Orthorhombic KCuCdS2 from first principles

KCuCdS2 was built from CsCuCdSe2 (Cmme; itself a constructed crystal) by replacing Se by S, then replacing Cs by K.

The geometry is from HSE06 (420 eV cutoff) under symmetry constraints. Values from r2SCAN and LDA+U (the DFT code; an effective U of 5 eV on Cu d (orthogonalised atomic orbitals)) follow a separate relaxation.

Computing times, on virtual CPUs of a shared AMD EPYC server
Method | k-points | One run
HSE06 | 4×4×5 | 49 s on 4 CPUs
r2SCAN | 4×4×5 | 62 s on 1 CPU
LDA+U | 4×4×5 | 24 s on 1 CPU
DD-r2SCANH | 3×3×3 | 55 s on 2 CPUs
One run is the wall time to compute the 10-atom cell from scratch, at fixed geometry with those k-points, plus any analysis of its bands, orbitals and charges, which differs between methods. One run of DD-r2SCANH leaves out the run for its permittivity.

A machine-learned potential finds that this structure, once disturbed, distorts and gains at least 18 meV per atom. The formation energy's elemental references include the S8 molecule.

The crystal is orthorhombic (Cmme). Its primitive cell in POSCAR format:
KCuCdS2
1.0
3.3448 -6.9601 0
3.3448 6.9601 0
0 0 5.4406
Cu S Cd K
2 4 2 2
Direct
0 0 0
0.5 0.5 0
0.8884 0.1116 0.7271
0.1116 0.8884 0.2729
0.6116 0.3884 0.7271
0.3884 0.6116 0.2729
0.25 0.25 0.5
0.75 0.75 0.5
0.75 0.25 0.2364
0.25 0.75 0.7636

Band gap (eV): HSE06 gives 2.95, r2SCAN gives 2.32, LDA+U gives 2.09
Formation energy (eV/atom): HSE06 gives −0.823, r2SCAN gives −0.852
Volume per atom (Å³): HSE06 gives 25.33, r2SCAN gives 24.52, LDA+U gives 22.08
Harmonic-mean electron mass (m_e): r2SCAN gives 0.430, LDA+U gives 0.318
Harmonic-mean hole mass (m_e): LDA+U gives 0.99
Mean electronic permittivity: LDA+U gives 5.25

In HSE06 the gap is indirect. The hybrid DD-r2SCANH in a DFT program disagrees on the band gap, giving 3.74 eV.

At 0 K, HSE06 finds it unstable, with imaginary vibration at the zone centre (down to 43i cm⁻¹).